Relaxed point defects in BaSm4Si3O12Se (P63)

Each is one defect in a periodic cell, named by the atoms that it adds and removes. Nearby atoms may have rearranged, and its site needn't be the most stable one. Unless it was free, the lattice is the bulk crystal's, which may come from another functional.

One interstitial Ba atom (Ba5O48Se4Si12Sm16, charge +2), loosely relaxed in r2SCAN:
85
Lattice="9.8665 0 0 4.9332 8.5446 0 0 0 13.9414" pbc="T T T"
O 5.892 5.371 0.313
O 1.996 2.225 0.414
Ba 9.073 2.52 0.448
O 7.231 0.633 1.034
O 4.632 0.938 1.42
O 3.481 4.13 1.483
Sm 2.487 0.087 1.639
Si 2.126 3.227 1.703
O 6.674 3.418 1.719
Si 6.645 5.088 1.719
Sm 13.557 6.485 1.686
Si 5.958 0.126 1.918
O 10.689 4.149 1.901
O 8.156 5.609 1.882
O 10.906 7.059 2.021
O 5.67 5.608 2.916
Sm 7.859 2.012 3.045
O 2.341 2.216 2.97
Se 9.852 0.166 3.302
O 6.224 0.659 3.454
Ba 4.729 3.02 3.539
Sm 9.772 5.626 3.516
O 7.992 7.718 3.755
O 12.983 6.374 4.087
O 9.259 3.318 4.174
O 11.525 4.442 5.046
O 10.145 7.404 5.122
Si 8.73 8.239 5.117
Sm 1.319 2.187 5.168
O 6.997 2.501 5.197
O 7.866 5.104 5.23
Sm 6.086 6.507 5.216
O 3.911 1.303 5.275
Si 12.834 5.351 5.347
Sm 12.233 8.314 5.389
Si 8.219 3.548 5.455
O 4.363 4.538 5.614
O 7.847 7.696 6.371
O 12.515 6.316 6.629
O 9.169 3.228 6.697
Se 9.783 0.18 6.751
Sm 4.821 2.605 6.977
Ba 9.881 5.719 7.041
O 2.309 2.272 7.269
O 6.669 0.761 7.407
O 5.907 6.164 7.637
O 6.604 3.692 8.019
Sm 8.396 2.083 8.499
O 3.594 4.05 8.521
O 4.472 0.758 8.593
Si 2.218 3.155 8.644
Sm 7.285 8.376 8.571
Si 6.709 5.2 8.707
Sm 3.796 6.352 8.697
Si 5.966 0.139 8.771
O 10.768 4.036 8.93
O 11.003 7.091 8.929
O 8.123 6.016 8.97
O 2.42 2.078 9.841
O 6.764 0.864 9.993
O 5.758 5.365 10.039
O 7.998 3.573 10.094
Se 9.782 0.065 10.21
Ba 5.04 2.837 10.403
Sm 10.021 5.571 10.424
O 12.671 6.265 10.892
O 7.708 8.043 11.09
Si 8.068 3.444 11.671
Sm 1.639 1.831 11.913
O 10.236 7.581 11.887
O 9.381 2.578 12.028
O 11.441 4.306 12.036
Sm 12.458 8.376 11.995
Sm 6.312 6.308 12.098
O 8.252 5.002 12.151
Si 12.746 5.276 12.201
Si 8.824 8.331 12.246
O 4.262 4.461 12.332
O 4.048 1.4 12.426
O 6.853 2.719 12.493
O 12.545 6.333 13.445
O 8.171 7.663 13.585
Se 5.078 8.295 13.677
Sm 5.006 2.962 13.922
Ba 9.994 5.809 13.921

One interstitial Ba atom (Ba5O48Se4Si12Sm16, charge +1, atomic moments summing to 0.7 μB), loosely relaxed in r2SCAN:
85
Lattice="9.8665 0 0 4.9332 8.5446 0 0 0 13.9414" pbc="T T T"
O 5.887 5.371 0.334
O 2.013 2.245 0.407
Ba 9.059 2.54 0.492
O 7.247 0.573 1
O 4.643 0.952 1.366
O 3.489 4.138 1.481
Sm 2.5 0.095 1.625
Si 2.139 3.235 1.708
O 6.639 3.371 1.715
Si 6.643 5.032 1.735
Sm 13.583 6.483 1.702
Si 5.952 0.126 1.891
O 10.706 4.16 1.905
O 8.16 5.545 1.866
O 10.863 7.058 1.992
O 5.68 5.555 2.94
O 2.344 2.221 2.969
Sm 7.971 1.871 3.078
Se 0.115 0.053 3.32
O 6.191 0.648 3.422
Ba 4.766 2.984 3.533
Sm 9.765 5.638 3.511
O 8.065 7.703 3.708
O 12.917 6.361 4.046
O 9.237 3.317 4.169
O 11.505 4.437 5.072
O 10.148 7.403 5.135
Si 8.735 8.233 5.099
Sm 1.287 2.177 5.165
O 6.885 2.601 5.242
O 7.901 5.135 5.222
Sm 6.073 6.483 5.228
O 3.907 1.294 5.279
Si 12.816 5.359 5.327
Si 8.18 3.557 5.436
Sm 12.219 8.377 5.373
O 4.351 4.551 5.587
O 7.83 7.698 6.345
O 12.542 6.321 6.62
O 9.13 3.231 6.687
Se 9.781 0.173 6.779
Sm 4.839 2.625 6.944
Ba 9.893 5.714 7.032
O 2.3 2.273 7.274
O 6.673 0.787 7.427
O 5.911 6.162 7.661
O 6.592 3.694 8.052
Sm 8.393 2.093 8.494
O 3.592 4.06 8.522
O 4.468 0.768 8.589
Si 2.22 3.158 8.644
Sm 7.285 8.383 8.553
Si 6.716 5.2 8.732
Sm 3.797 6.368 8.684
Si 5.962 0.154 8.777
O 10.768 4.039 8.934
O 10.997 7.104 8.927
O 8.133 6.017 8.968
O 2.417 2.089 9.851
O 6.754 0.869 10.011
O 8.014 3.586 10.102
O 5.772 5.375 10.065
Se 9.784 0.073 10.229
Ba 5.032 2.842 10.407
Sm 10.018 5.582 10.423
O 12.667 6.282 10.889
O 7.711 8.033 11.077
Si 8.067 3.453 11.68
Sm 1.63 1.849 11.932
O 10.236 7.58 11.89
O 9.378 2.598 12.05
O 11.446 4.319 12.03
Sm 12.451 8.394 12.029
Sm 6.313 6.312 12.127
O 8.247 5.012 12.156
Si 12.749 5.292 12.196
Si 8.819 8.326 12.236
O 4.263 4.477 12.328
O 4.04 1.395 12.418
O 6.843 2.726 12.484
O 12.552 6.344 13.442
O 8.163 7.644 13.566
Se 5.083 8.326 13.681
Sm 5.001 2.968 13.929
Ba 10 5.796 13.919

Sm in place of one Ba atom (Ba7O96Se8Si24Sm33, charge +1), relaxed in r2SCAN:
168
Lattice="-4.9332 8.5446 -6.9707 4.9332 -8.5446 -6.9707 -14.7997 -8.5446 0" pbc="T T T"
O -10.245 -7.646 -12.365
O -8.059 -5.086 -12.384
O -11.225 -4.484 -12.388
Sm -12.361 -8.507 -12.252
Si -12.648 -5.294 -12.265
Sm -1.221 -2.155 -12.252
Si -8.151 -3.451 -12.222
Si -3.837 0.223 -12.23
O -4.148 -4.475 -12.03
O -6.713 -2.731 -12.031
O -3.912 -1.383 -12.046
O -12.593 -6.293 -10.97
O -3.036 0.874 -10.957
O -8 -7.673 -10.9
O -2.633 -6.37 -10.936
O -9.112 -3.085 -10.946
O 0.765 -3.089 -10.891
Ba -9.877 -5.727 -10.452
Sm -4.923 -2.853 -10.487
Se 0 -0.012 -10.523
O -15.64 -5.507 -10.103
O -12.122 -2.249 -10.122
O -2.183 -2.235 -10.057
O -5.784 -5.552 -10.05
O -6.857 -0.751 -10.05
O -11.787 -9.285 -9.95
O -13.376 -4.094 -8.901
O -3.486 -4.103 -8.888
O -16.635 -3.49 -8.895
O -6.73 -3.473 -8.892
O -14.453 -0.981 -8.899
O -4.576 -0.956 -8.894
Sm -13.531 -10.692 -8.754
O -9.512 -9.647 -8.752
Sm -7.429 -8.581 -8.751
Sm -13.62 -6.377 -8.778
Sm -3.743 -6.388 -8.771
Si -16.505 -5.123 -8.758
Si -12.018 -3.176 -8.768
Sm -8.594 -2.126 -8.765
Sm -12.355 -0.031 -8.771
Sm -2.473 -0.042 -8.764
Sm -8.671 2.142 -8.766
O -8.578 -12.561 -8.742
O -11.54 -11.918 -8.745
Si -1.101 -8.783 -8.728
Si -6.633 -5.107 -8.726
Si -2.127 -3.189 -8.73
Si -6.048 -0.24 -8.725
Si -11.538 -13.572 -8.632
Si -7.143 -11.743 -8.62
Si -10.95 -8.832 -8.624
O -10.669 -4.051 -8.585
O -0.786 -4.069 -8.553
O -3.126 2.668 -8.569
O -10.815 -7.229 -8.475
O -0.998 -7.181 -8.545
O -8.078 -5.808 -8.543
O 1.797 -5.677 -8.484
O -5.951 1.366 -8.533
O -5.657 4.485 -8.531
O -1.901 -9.438 -7.458
O -15.534 -5.502 -7.494
O -5.678 -5.485 -7.45
O -2.283 -2.17 -7.456
O -12.165 -2.149 -7.502
O -16.747 -0.904 -7.499
O -6.842 -0.895 -7.453
O -10.608 3.063 -7.457
O -7.21 6.358 -7.453
O -10.588 -13.857 -7.327
O -7.378 -10.78 -7.314
O -11.649 -9.527 -7.314
Se -14.749 -8.57 -7.053
Sm -9.875 -11.382 -6.958
Se -4.977 -8.581 -7.049
Sm -0.031 -5.684 -7.001
Sm -9.849 -5.633 -6.998
Ba -14.819 -2.846 -6.977
Ba -4.93 -2.843 -6.969
Se -9.868 -0.009 -7.026
Sm -14.813 2.784 -6.997
Sm -4.925 2.83 -6.998
O -7.666 -14.838 -6.586
O -4.055 -11.535 -6.58
O -8.001 -7.778 -6.591
O 1.902 -7.808 -6.588
O -2.798 -6.323 -6.561
O -9.034 -3.027 -6.567
O 0.86 -3.041 -6.594
O -7.689 2.232 -6.563
O -12.685 -6.296 -6.547
O -12.892 0.752 -6.539
O -2.966 0.754 -6.535
O -4.09 5.638 -6.517
O -0.373 -7.602 -5.414
O -10.261 -7.453 -5.42
O -8.047 -5.06 -5.382
O 1.737 -5.138 -5.416
O -11.37 -4.4 -5.414
O -1.48 -4.441 -5.406
O -5.266 0.952 -5.416
O -3.081 3.526 -5.433
O -6.371 4.099 -5.41
Sm -6.087 -10.742 -5.271
Sm -12.326 -8.451 -5.278
Sm -2.471 -8.517 -5.28
Si -8.852 -8.293 -5.298
Sm -6.224 -6.46 -5.288
Sm 3.614 -6.452 -5.279
Si 1.74 -3.5 -5.298
Sm -1.164 -2.162 -5.295
Sm -11.094 -2.137 -5.273
Sm -7.395 0.047 -5.283
Sm -11.128 2.123 -5.281
Sm -1.253 2.134 -5.272
O -8.958 -12.792 -5.232
O -11.533 -11.494 -5.234
O -9.155 -9.89 -5.232
Si -2.838 -5.363 -5.238
Si -12.712 -5.329 -5.233
Si -8.171 -3.423 -5.232
Si -13.689 0.213 -5.221
Si -3.796 0.236 -5.223
Si -7.735 3.189 -5.239
Si -3.224 5.154 -5.222
O -6.744 -2.683 -5.055
O -14.083 -4.484 -5.04
O -4.182 -4.482 -5.049
O -16.603 -2.63 -5.029
O -13.726 -1.398 -5.041
O -3.885 -1.369 -5.033
O -8.014 -7.755 -4.003
O -2.66 -6.382 -3.969
O -9.144 -3.058 -3.964
O 0.844 -3.043 -4.01
O -12.52 -6.312 -3.938
O -3.017 0.91 -3.947
Se -14.777 -8.511 -3.552
Se -9.89 0.002 -3.551
Sm -9.876 -11.389 -3.531
Se -4.95 -8.571 -3.541
Ba -9.884 -5.661 -3.48
Ba -0.021 -5.708 -3.494
Sm -4.944 -2.861 -3.521
Sm -14.805 -2.841 -3.492
Ba -4.907 2.851 -3.487
O -11.749 -9.37 -3.146
O -5.797 -5.598 -3.079
O -2.088 -2.228 -3.068
O -6.863 -0.747 -3.072
O -15.657 -5.505 -2.993
O -12.059 -2.247 -2.975
O -3.44 -4.113 -1.945
O -6.755 -3.507 -1.945
O -4.574 -0.977 -1.941
Sm -13.553 -10.67 -1.8
Si -10.995 -8.812 -1.797
Sm -13.581 -6.352 -1.78
Si -6.644 -5.139 -1.761
Si -2.086 -3.199 -1.754
Sm -8.567 -2.084 -1.809
Sm -2.456 -0.077 -1.808
O -10.914 -7.209 -1.615
O -8.076 -5.877 -1.577
O -10.791 -4.158 -1.498
Se -14.815 -8.479 -0.083
Ba -4.929 -2.867 -0.02
